Relaxed structures from a DFT study of C6H6 adsorbed on Mo(110) precovered with 8.0 O per nm²

They can include metastable forms and reference structures, such as a clean host or a free molecule. Learned potentials proposed many of the starting structures, and made any amorphous part.

A slab (C6H6Mo64O9), relaxed in rev-vdW-DF2 with the first 32 atoms held:
85
Lattice="10.9074 0 0 -3.6358 10.2836 0 0 0 22.5" pbc="T T F"
Mo 0 0 6
Mo 2.727 0 6
Mo 5.454 0 6
Mo 8.181 0 6
Mo -0.909 2.571 6
Mo 1.818 2.571 6
Mo 4.545 2.571 6
Mo 7.272 2.571 6
Mo -1.818 5.142 6
Mo 0.909 5.142 6
Mo 3.636 5.142 6
Mo 6.363 5.142 6
Mo -2.727 7.713 6
Mo 0 7.713 6
Mo 2.727 7.713 6
Mo 5.454 7.713 6
Mo 0.909 1.285 8.226
Mo 3.636 1.285 8.226
Mo 6.363 1.285 8.226
Mo 9.089 1.285 8.226
Mo 0 3.856 8.226
Mo 2.727 3.856 8.226
Mo 5.454 3.856 8.226
Mo 8.181 3.856 8.226
Mo -0.909 6.427 8.226
Mo 1.818 6.427 8.226
Mo 4.545 6.427 8.226
Mo 7.272 6.427 8.226
Mo -1.818 8.998 8.226
Mo 0.909 8.998 8.226
Mo 3.636 8.998 8.226
Mo 6.363 8.998 8.226
Mo 10.901 0.005 10.431
Mo -1.789 5.146 10.444
Mo 1.824 10.255 10.444
Mo 4.574 2.54 10.512
Mo 7.32 2.537 10.451
Mo -0.878 2.554 10.457
Mo 1.833 2.554 10.451
Mo 0.915 5.142 10.471
Mo 3.664 5.122 10.496
Mo 6.402 5.124 10.512
Mo -2.72 7.72 10.465
Mo -0.005 7.716 10.466
Mo 2.728 7.707 10.472
Mo 5.475 7.705 10.451
Mo -0.913 10.275 10.465
Mo 4.571 10.261 10.457
Mo 0.176 3.906 12.629
Mo 3.648 8.815 12.629
Mo 6.423 1.055 12.663
Mo 0.938 1.317 12.699
Mo 3.678 1.327 12.671
Mo 9.079 1.292 12.674
Mo 2.859 3.858 12.674
Mo 8.418 3.877 12.663
Mo 4.587 6.302 12.674
Mo 1.863 6.396 12.725
Mo 7.247 6.373 12.671
Mo -0.909 6.46 12.73
Mo -1.859 9.027 12.653
Mo 0.878 8.987 12.731
Mo 6.343 8.96 12.699
Mo 5.707 3.677 12.78
O 7.292 2.557 13.791
O 4.978 0.36 13.895
O 4.13 2.914 13.89
O 0.424 5.446 13.893
O 5.901 5.418 13.89
O 3.193 5.455 13.902
O 8.591 5.47 13.895
O -0.567 8.114 13.908
O 2.279 8.069 13.894
C 9.419 0.163 14.831
C 10.255 1.346 14.831
C -3.108 9.016 14.809
C -2.265 10.21 14.809
C 0.782 1.232 14.936
C 6.372 9.133 14.935
H 8.39 0.271 15.184
H 9.808 2.28 15.184
H -2.655 8.089 15.168
H -1.24 10.094 15.169
H 1.349 2.026 15.424
H 5.814 8.333 15.424

A slab (C6H6Mo64O9), relaxed in rev-vdW-DF2 with the first 32 atoms held:
85
Lattice="10.9074 0 0 -3.6358 10.2836 0 0 0 22.5" pbc="T T F"
Mo 0 0 6
Mo 2.727 0 6
Mo 5.454 0 6
Mo 8.181 0 6
Mo -0.909 2.571 6
Mo 1.818 2.571 6
Mo 4.545 2.571 6
Mo 7.272 2.571 6
Mo -1.818 5.142 6
Mo 0.909 5.142 6
Mo 3.636 5.142 6
Mo 6.363 5.142 6
Mo -2.727 7.713 6
Mo 0 7.713 6
Mo 2.727 7.713 6
Mo 5.454 7.713 6
Mo 0.909 1.285 8.226
Mo 3.636 1.285 8.226
Mo 6.363 1.285 8.226
Mo 9.089 1.285 8.226
Mo 0 3.856 8.226
Mo 2.727 3.856 8.226
Mo 5.454 3.856 8.226
Mo 8.181 3.856 8.226
Mo -0.909 6.427 8.226
Mo 1.818 6.427 8.226
Mo 4.545 6.427 8.226
Mo 7.272 6.427 8.226
Mo -1.818 8.998 8.226
Mo 0.909 8.998 8.226
Mo 3.636 8.998 8.226
Mo 6.363 8.998 8.226
Mo 7.281 2.553 10.424
Mo 6.376 5.129 10.445
Mo -0.898 10.27 10.435
Mo 1.822 10.282 10.437
Mo 4.553 10.279 10.439
Mo 1.86 2.537 10.459
Mo -0.891 2.551 10.481
Mo 4.566 2.555 10.455
Mo -1.801 5.118 10.498
Mo 0.94 5.111 10.492
Mo 3.673 5.123 10.49
Mo -2.725 7.706 10.493
Mo 0.017 7.706 10.482
Mo 2.75 7.704 10.484
Mo 5.462 7.709 10.466
Mo -3.628 10.282 10.466
Mo 1.018 1.178 12.654
Mo 3.702 1.238 12.71
Mo 6.461 1.211 12.683
Mo 9.115 1.331 12.664
Mo 5.616 3.75 12.66
Mo 0.211 3.76 12.738
Mo 2.843 3.777 12.706
Mo 8.253 3.916 12.663
Mo 1.889 6.328 12.719
Mo 4.702 6.328 12.716
Mo -0.799 6.376 12.747
Mo 7.336 6.437 12.678
Mo -1.824 8.912 12.662
Mo 0.861 8.915 12.65
Mo 3.59 8.943 12.652
Mo 6.299 9.007 12.739
O 10.478 0.404 13.84
O 9.586 2.939 13.844
O 0.495 5.395 13.925
O 3.255 5.417 13.873
O 8.613 5.495 13.899
O 2.208 8.034 13.853
O 4.907 8.017 13.876
O -0.526 8.068 13.917
O 7.663 8.052 13.88
C 3.883 2.786 14.717
C 5.011 0.602 14.892
C 6.308 1.252 14.904
C 3.805 1.353 14.941
C 6.353 2.702 14.924
C 5.164 3.474 14.9
H 2.994 3.345 15.056
H 1.341 9.834 15.186
H 7.148 0.703 15.34
H 7.282 3.174 15.255
H 5.164 4.483 15.314
H 2.907 0.905 15.371

A slab (C6H6Mo64O9), relaxed in rev-vdW-DF2 with the first 32 atoms held:
85
Lattice="10.9074 0 0 -3.6358 10.2836 0 0 0 22.5" pbc="T T F"
Mo 0 0 6
Mo 2.727 0 6
Mo 5.454 0 6
Mo 8.181 0 6
Mo -0.909 2.571 6
Mo 1.818 2.571 6
Mo 4.545 2.571 6
Mo 7.272 2.571 6
Mo -1.818 5.142 6
Mo 0.909 5.142 6
Mo 3.636 5.142 6
Mo 6.363 5.142 6
Mo -2.727 7.713 6
Mo 0 7.713 6
Mo 2.727 7.713 6
Mo 5.454 7.713 6
Mo 0.909 1.285 8.226
Mo 3.636 1.285 8.226
Mo 6.363 1.285 8.226
Mo 9.089 1.285 8.226
Mo 0 3.856 8.226
Mo 2.727 3.856 8.226
Mo 5.454 3.856 8.226
Mo 8.181 3.856 8.226
Mo -0.909 6.427 8.226
Mo 1.818 6.427 8.226
Mo 4.545 6.427 8.226
Mo 7.272 6.427 8.226
Mo -1.818 8.998 8.226
Mo 0.909 8.998 8.226
Mo 3.636 8.998 8.226
Mo 6.363 8.998 8.226
Mo 7.28 2.582 10.44
Mo 9.978 2.606 10.444
Mo 5.43 7.742 10.415
Mo 2.704 0.03 10.476
Mo 8.174 0.005 10.465
Mo -0.015 0.053 10.466
Mo 1.819 2.571 10.461
Mo 4.553 2.571 10.458
Mo 0.908 5.13 10.48
Mo 3.635 5.125 10.473
Mo 6.337 5.17 10.492
Mo 9.058 5.192 10.478
Mo 0.008 7.725 10.469
Mo 2.752 7.681 10.481
Mo 8.139 7.75 10.489
Mo 1.829 10.259 10.463
Mo 6.298 1.22 12.646
Mo -1.014 6.467 12.637
Mo 7.064 6.636 12.641
Mo 3.706 8.872 12.638
Mo 0.884 8.957 12.573
Mo 6.36 9.261 12.64
Mo 3.597 1.189 12.65
Mo 0.788 1.41 12.732
Mo 2.711 3.774 12.707
Mo 5.542 3.759 12.722
Mo -0.023 3.911 12.656
Mo 8.158 3.87 12.732
Mo 4.476 6.211 12.697
Mo 8.992 1.437 12.788
Mo 1.72 6.408 12.798
Mo -1.83 9.01 12.755
O 5.38 7.77 13.701
O 2.327 2.13 13.897
O 4.177 4.672 13.927
O 1.361 4.78 13.886
O -1.309 4.907 13.853
O -2.35 7.345 13.851
O 2.211 8.037 13.854
O -0.357 9.856 13.884
O -3.193 10.038 13.916
C 7.383 0.45 14.833
C 5.842 2.405 14.757
C 8.326 2.739 14.836
C 6.975 3.335 14.795
C 6.063 0.979 14.868
C 8.534 1.311 14.95
H 4.876 2.758 15.13
H 3.871 9.677 15.098
H 5.237 0.333 15.172
H 9.101 3.365 15.279
H 9.434 0.939 15.45
H 6.845 4.257 15.37

A slab (C6H6Mo64O9), relaxed in rev-vdW-DF2 with the first 32 atoms held:
85
Lattice="10.9074 0 0 -3.6358 10.2836 0 0 0 22.5" pbc="T T F"
Mo 0 0 6
Mo 2.727 0 6
Mo 5.454 0 6
Mo 8.181 0 6
Mo -0.909 2.571 6
Mo 1.818 2.571 6
Mo 4.545 2.571 6
Mo 7.272 2.571 6
Mo -1.818 5.142 6
Mo 0.909 5.142 6
Mo 3.636 5.142 6
Mo 6.363 5.142 6
Mo -2.727 7.713 6
Mo 0 7.713 6
Mo 2.727 7.713 6
Mo 5.454 7.713 6
Mo 0.909 1.285 8.226
Mo 3.636 1.285 8.226
Mo 6.363 1.285 8.226
Mo 9.089 1.285 8.226
Mo 0 3.856 8.226
Mo 2.727 3.856 8.226
Mo 5.454 3.856 8.226
Mo 8.181 3.856 8.226
Mo -0.909 6.427 8.226
Mo 1.818 6.427 8.226
Mo 4.545 6.427 8.226
Mo 7.272 6.427 8.226
Mo -1.818 8.998 8.226
Mo 0.909 8.998 8.226
Mo 3.636 8.998 8.226
Mo 6.363 8.998 8.226
Mo -0.001 0.001 10.424
Mo 1.837 2.551 10.447
Mo 5.479 7.702 10.446
Mo 4.57 2.543 10.51
Mo 7.313 2.542 10.467
Mo -0.875 2.554 10.453
Mo -1.795 5.133 10.453
Mo 0.908 5.139 10.474
Mo 3.653 5.13 10.493
Mo 6.397 5.127 10.509
Mo -2.714 7.715 10.461
Mo 0 7.713 10.467
Mo 2.729 7.714 10.474
Mo -0.908 10.271 10.461
Mo 1.834 10.265 10.454
Mo 4.572 10.257 10.454
Mo 0.159 3.876 12.619
Mo 3.671 8.842 12.619
Mo -1.836 9.011 12.644
Mo 6.492 1.143 12.699
Mo 9.164 1.233 12.651
Mo 0.978 1.297 12.704
Mo 3.697 1.337 12.666
Mo 8.358 3.783 12.699
Mo 2.843 3.863 12.676
Mo 4.577 6.316 12.676
Mo -0.923 6.431 12.731
Mo 1.855 6.402 12.722
Mo 7.244 6.353 12.666
Mo 6.376 8.93 12.704
Mo 0.901 9.011 12.73
Mo 5.619 3.74 12.768
O 5.02 0.373 13.876
O 7.023 2.747 13.883
O 4.099 2.916 13.904
O 0.42 5.42 13.878
O 5.889 5.447 13.904
O 8.593 5.427 13.876
O 3.18 5.465 13.906
O -0.536 8.092 13.88
O 2.302 8.082 13.878
C 9.475 0.122 14.8
C 10.315 1.31 14.801
C -3.054 8.979 14.816
C -2.211 10.171 14.817
C 0.839 1.193 14.938
C 6.427 9.095 14.938
H 8.444 0.234 15.15
H 9.866 2.245 15.149
H -2.601 8.05 15.169
H -1.184 10.054 15.169
H 1.404 1.989 15.426
H 5.865 8.297 15.426

A slab (C6H6Mo64O9), relaxed in rev-vdW-DF2 with the first 32 atoms held:
85
Lattice="10.9074 0 0 -3.6358 10.2836 0 0 0 22.5" pbc="T T F"
Mo 0 0 6
Mo 2.727 0 6
Mo 5.454 0 6
Mo 8.181 0 6
Mo -0.909 2.571 6
Mo 1.818 2.571 6
Mo 4.545 2.571 6
Mo 7.272 2.571 6
Mo -1.818 5.142 6
Mo 0.909 5.142 6
Mo 3.636 5.142 6
Mo 6.363 5.142 6
Mo -2.727 7.713 6
Mo 0 7.713 6
Mo 2.727 7.713 6
Mo 5.454 7.713 6
Mo 0.909 1.285 8.226
Mo 3.636 1.285 8.226
Mo 6.363 1.285 8.226
Mo 9.089 1.285 8.226
Mo 0 3.856 8.226
Mo 2.727 3.856 8.226
Mo 5.454 3.856 8.226
Mo 8.181 3.856 8.226
Mo -0.909 6.427 8.226
Mo 1.818 6.427 8.226
Mo 4.545 6.427 8.226
Mo 7.272 6.427 8.226
Mo -1.818 8.998 8.226
Mo 0.909 8.998 8.226
Mo 3.636 8.998 8.226
Mo 6.363 8.998 8.226
Mo 2.711 0.017 10.424
Mo 0.013 7.721 10.45
Mo 5.425 7.757 10.425
Mo 1.845 10.259 10.448
Mo 8.17 0.021 10.48
Mo -0.013 0.051 10.454
Mo -0.906 2.6 10.475
Mo 1.811 2.583 10.45
Mo 4.545 2.561 10.463
Mo 7.295 2.582 10.459
Mo 0.917 5.147 10.47
Mo 3.619 5.139 10.47
Mo 6.326 5.17 10.485
Mo 9.069 5.176 10.488
Mo 2.748 7.706 10.489
Mo 8.154 7.739 10.498
Mo 3.638 1.199 12.565
Mo 6.276 1.207 12.636
Mo -1.01 6.387 12.645
Mo 0.835 8.966 12.552
Mo 6.339 9.276 12.632
Mo 0.939 1.298 12.733
Mo -0.057 3.85 12.717
Mo 2.69 3.792 12.703
Mo 5.507 3.812 12.703
Mo 8.076 3.885 12.747
Mo 4.444 6.247 12.697
Mo 7.044 6.615 12.651
Mo 3.729 8.946 12.669
Mo -1.822 8.959 12.683
Mo 1.638 6.376 12.8
Mo 9.035 1.486 12.895
O 5.362 7.776 13.705
O -2.363 7.326 13.82
O 2.159 8.042 13.802
O 2.483 2.095 13.899
O 4.141 4.721 13.919
O 1.377 4.774 13.918
O -1.374 4.874 13.892
O -3.115 9.914 13.903
O -0.297 2.245 13.985
C 5.639 2.429 14.725
C 7.132 0.446 14.812
C 6.78 3.349 14.771
C 5.819 1.006 14.854
C 8.116 2.731 14.86
C 8.286 1.301 14.986
H 4.665 2.804 15.051
H 3.598 9.676 15.102
H 4.977 0.39 15.178
H 8.898 3.339 15.316
H 6.646 4.267 15.353
H 9.149 0.927 15.546

A slab (Mo64O9), relaxed in rev-vdW-DF2 with the first 32 atoms held:
73
Lattice="10.9074 0 0 -3.6358 10.2836 0 0 0 22.5" pbc="T T F"
Mo 0 0 6
Mo 2.727 0 6
Mo 5.454 0 6
Mo 8.181 0 6
Mo -0.909 2.571 6
Mo 1.818 2.571 6
Mo 4.545 2.571 6
Mo 7.272 2.571 6
Mo -1.818 5.142 6
Mo 0.909 5.142 6
Mo 3.636 5.142 6
Mo 6.363 5.142 6
Mo -2.727 7.713 6
Mo 0 7.713 6
Mo 2.727 7.713 6
Mo 5.454 7.713 6
Mo 0.909 1.285 8.226
Mo 3.636 1.285 8.226
Mo 6.363 1.285 8.226
Mo 9.089 1.285 8.226
Mo 0 3.856 8.226
Mo 2.727 3.856 8.226
Mo 5.454 3.856 8.226
Mo 8.181 3.856 8.226
Mo -0.909 6.427 8.226
Mo 1.818 6.427 8.226
Mo 4.545 6.427 8.226
Mo 7.272 6.427 8.226
Mo -1.818 8.998 8.226
Mo 0.909 8.998 8.226
Mo 3.636 8.998 8.226
Mo 6.363 8.998 8.226
Mo 2.743 0.001 10.447
Mo 5.48 0 10.432
Mo 7.282 2.539 10.425
Mo 1.822 2.557 10.436
Mo 4.569 10.273 10.432
Mo 0 0.006 10.47
Mo 10.003 2.549 10.489
Mo 4.542 2.569 10.459
Mo -1.805 5.117 10.503
Mo 0.932 5.114 10.492
Mo 3.652 5.134 10.483
Mo 6.357 5.129 10.456
Mo -2.717 7.711 10.489
Mo 0.037 7.703 10.502
Mo 2.761 7.713 10.494
Mo 5.453 7.724 10.466
Mo 6.372 1.275 12.547
Mo 3.649 1.217 12.569
Mo 5.572 3.795 12.6
Mo 1.003 1.202 12.663
Mo 9.045 1.344 12.699
Mo 0.172 3.767 12.73
Mo 2.827 3.766 12.672
Mo 8.202 3.929 12.678
Mo 1.874 6.32 12.737
Mo -0.796 6.368 12.741
Mo 7.311 6.47 12.662
Mo -1.83 8.919 12.67
Mo 0.85 8.975 12.688
Mo 3.579 8.999 12.683
Mo 6.307 9.056 12.74
Mo 4.729 6.406 12.794
O 10.467 0.443 13.843
O 9.562 2.956 13.835
O 4.184 4.746 13.828
O 2.214 7.995 13.837
O 0.527 5.394 13.924
O 8.603 5.534 13.874
O 4.905 8.047 13.896
O -0.515 8.059 13.902
O 7.66 8.085 13.879
